Relaxed crystal structures

KPd2Ge (P63/mmc), relaxed in r2SCAN:
{"group": "P6_3/mmc", "cell": {"a": 4.322, "c": 11.779}, "sites": [["K", "2c", "1/3", "2/3", 0.25], ["Ge", "2a", 0, 0, 0], ["Pd", "4f", "1/3", "2/3", 0.5389]]}

K2Pd6B3 (P-3), relaxed in r2SCAN:
{"group": "P-3", "cell": {"a": 5.201, "c": 12.486}, "sites": [["Pd", "6g", 0.3357, 0.0069, 0.0971], ["B", "1a", 0, 0, 0], ["B", "2d", "1/3", "2/3", 0.0037], ["K", "2d", "1/3", "2/3", 0.3187]]}

Ba3LaPd4 (P21/m), relaxed in r2SCAN:
{"group": "P2_1/m", "cell": {"a": 9.425, "b": 4.236, "c": 11.801, "beta": 90.78}, "sites": [["Ba", "2e", 0.1267, 0.25, 0.1163], ["Ba", "2e", 0.6276, 0.25, 0.1202], ["La", "2e", 0.3766, 0.25, 0.3879], ["Ba", "2e", 0.8746, 0.25, 0.3889], ["Pd", "2e", 0.382, 0.75, 0.1907], ["Pd", "2e", 0.8804, 0.75, 0.1821], ["Pd", "2e", 0.1435, 0.75, 0.3334], ["Pd", "2e", 0.6068, 0.75, 0.3537]]}

KBa2LaPd4 (P21/m), relaxed in r2SCAN:
{"group": "P2_1/m", "cell": {"a": 9.427, "b": 4.257, "c": 11.714, "beta": 91.47}, "sites": [["Ba", "2e", 0.1334, 0.25, 0.1105], ["K", "2e", 0.6231, 0.25, 0.1122], ["La", "2e", 0.3764, 0.25, 0.3895], ["Ba", "2e", 0.8698, 0.25, 0.3835], ["Pd", "2e", 0.3764, 0.75, 0.2091], ["Pd", "2e", 0.8996, 0.75, 0.1823], ["Pd", "2e", 0.1367, 0.75, 0.3368], ["Pd", "2e", 0.6084, 0.75, 0.3559]]}

Ba3YPd4 (P21/m), relaxed in r2SCAN:
{"group": "P2_1/m", "cell": {"a": 9.392, "b": 4.137, "c": 11.751, "beta": 91.22}, "sites": [["Ba", "2e", 0.1294, 0.25, 0.1193], ["Ba", "2e", 0.6265, 0.25, 0.1234], ["Y", "2e", 0.3809, 0.25, 0.3917], ["Ba", "2e", 0.8707, 0.25, 0.3929], ["Pd", "2e", 0.3835, 0.75, 0.1992], ["Pd", "2e", 0.8829, 0.75, 0.1829], ["Pd", "2e", 0.1488, 0.75, 0.3377], ["Pd", "2e", 0.602, 0.75, 0.3612]]}

Ra3LaPd4 (P21/m), relaxed in r2SCAN:
{"group": "P2_1/m", "cell": {"a": 9.516, "b": 4.306, "c": 12.155, "beta": 91.15}, "sites": [["Ra", "2e", 0.1303, 0.25, 0.1166], ["Ra", "2e", 0.6262, 0.25, 0.1239], ["La", "2e", 0.3756, 0.25, 0.3909], ["Ra", "2e", 0.8738, 0.25, 0.3891], ["Pd", "2e", 0.3828, 0.75, 0.1996], ["Pd", "2e", 0.8862, 0.75, 0.182], ["Pd", "2e", 0.146, 0.75, 0.3345], ["Pd", "2e", 0.6006, 0.75, 0.3596]]}

Ra2BaLaPd4 (P21/m), relaxed in r2SCAN:
{"group": "P2_1/m", "cell": {"a": 9.445, "b": 4.298, "c": 12.06, "beta": 90.81}, "sites": [["Ra", "2e", 0.1273, 0.25, 0.119], ["Ra", "2e", 0.6273, 0.25, 0.1239], ["La", "2e", 0.3764, 0.25, 0.3918], ["Ba", "2e", 0.8748, 0.25, 0.3924], ["Pd", "2e", 0.3819, 0.75, 0.2006], ["Pd", "2e", 0.8812, 0.75, 0.1915], ["Pd", "2e", 0.1429, 0.75, 0.3369], ["Pd", "2e", 0.6069, 0.75, 0.358]]}

Ra2BaLaPd4 (Pmm2), relaxed in r2SCAN:
{"group": "Pmm2", "cell": {"a": 5.055, "b": 5.603, "c": 8.757}, "sites": [["La", "1a", 0, 0, 0.318], ["Ra", "1b", 0, 0.5, 0.653], ["Ra", "1c", 0.5, 0, 0.8316], ["Ba", "1d", 0.5, 0.5, 0.164], ["Pd", "2g", 0, 0.2496, 0.0166], ["Pd", "2h", 0.5, 0.2429, 0.474]]}

Ra2BaLaPd4 (P21/m), relaxed in r2SCAN:
{"group": "P2_1/m", "cell": {"a": 8.712, "b": 4.658, "c": 12.069, "beta": 89.4}, "sites": [["Ra", "2e", 0.1237, 0.75, 0.1167], ["Ra", "2e", 0.623, 0.75, 0.1259], ["La", "2e", 0.1184, 0.25, 0.3914], ["Ba", "2e", 0.6265, 0.25, 0.396], ["Pd", "2e", 0.8852, 0.25, 0.2046], ["Pd", "2e", 0.363, 0.25, 0.1977], ["Pd", "2e", 0.8989, 0.75, 0.3526], ["Pd", "2e", 0.3432, 0.75, 0.3366]]}

Ra2BaLaPd4 (Pm), relaxed in r2SCAN:
{"group": "Pm", "cell": {"a": 8.251, "b": 4.621, "c": 6.381, "beta": 86.83}, "sites": [["La", "1a", 0.18, 0, 0.13], ["Ra", "1a", 0.6801, 0, 0.354], ["Ba", "1b", 0.814, 0.5, 0.85], ["Ra", "1b", 0.3066, 0.5, 0.632], ["Pd", "1a", 0.0363, 0, 0.6069], ["Pd", "1a", 0.5166, 0, 0.8874], ["Pd", "1b", 0.9849, 0.5, 0.3221], ["Pd", "1b", 0.4225, 0.5, 0.1261]]}
